Relaxed surfaces of Re2Pd2Ag (P-3m1)

Miller indices refer to the conventional cell with roughly a = 2.8 Å, c = 22.8 Å. A slab's termination, or an adsorbate's site, needn't be the most stable one. Unless it was free, the lattice is the bulk crystal's, which may come from another functional.

A (0001) slab (2 Ag, 4 Pd and 4 Re atoms), relaxed in r2SCAN with the first 6 atoms held:
10
Lattice="2.7824 0 0 -1.3912 2.4097 0 0 0 34.7892" pbc="T T F"
Pd 0 1.606 11.875
Ag 0 0 14.206
Pd 1.391 0.803 16.585
Re 0 1.606 18.797
Re 1.391 0.803 20.906
Re 0 1.606 23.209
Ag 0 0 7.273
Pd 1.391 0.803 9.593
Re 1.391 0.803 25.318
Pd 0 1.606 27.511

A (10-12) slab (10 Ag, 20 Pd and 20 Re atoms), relaxed in r2SCAN:
50
Lattice="2.7824 0 0 0 23.1556 0 0 0 26.0905" pbc="T T F"
Re 1.391 18.822 7.425
Pd 0 16.512 7.536
Ag 1.391 13.977 7.743
Pd 0 11.515 8.254
Re 1.391 23.079 8.355
Pd 1.391 9.137 8.548
Ag 0 6.671 8.567
Re 0 20.758 8.552
Pd 1.391 4.06 9.004
Re 0 1.803 9.467
Re 0 18.323 9.594
Pd 1.391 15.959 9.914
Ag 0 13.474 10.207
Pd 1.391 11.027 10.613
Re 0 22.616 10.593
Pd 0 8.597 10.835
Re 1.391 20.187 10.84
Ag 1.391 6.156 10.993
Pd 0 3.694 11.397
Re 1.391 1.338 11.779
Re 1.391 17.743 11.951
Pd 0 15.434 12.297
Ag 1.391 12.96 12.647
Pd 0 10.525 12.94
Re 1.391 22.118 12.936
Pd 1.391 8.117 13.15
Re 0 19.68 13.155
Ag 0 5.682 13.443
Pd 1.391 3.208 13.793
Re 0 0.899 14.139
Re 0 17.304 14.312
Pd 1.391 14.948 14.694
Ag 0 12.486 15.097
Pd 1.391 10.045 15.256
Re 0 21.611 15.251
Pd 0 7.615 15.478
Re 1.391 19.181 15.498
Ag 1.391 5.168 15.883
Pd 0 2.683 16.177
Re 1.391 0.319 16.496
Re 1.391 16.839 16.624
Pd 0 14.582 17.086
Pd 0 9.505 17.542
Ag 1.391 11.971 17.523
Re 1.391 21.04 17.538
Re 0 18.719 17.735
Pd 1.391 7.127 17.836
Ag 0 4.665 18.347
Pd 1.391 2.13 18.555
Re 0 22.975 18.665

A (0001) slab (2 Ag, 4 Pd and 4 Re atoms), relaxed in r2SCAN:
10
Lattice="2.7824 0 0 -1.3912 2.4097 0 0 0 34.8839" pbc="T T F"
Pd 0 1.606 7.264
Ag 0 0 9.58
Pd 1.391 0.803 11.967
Re 0 1.606 14.178
Re 1.391 0.803 16.294
Re 0 1.606 18.59
Re 1.391 0.803 20.706
Pd 0 1.606 22.917
Ag 0 0 25.304
Pd 1.391 0.803 27.62
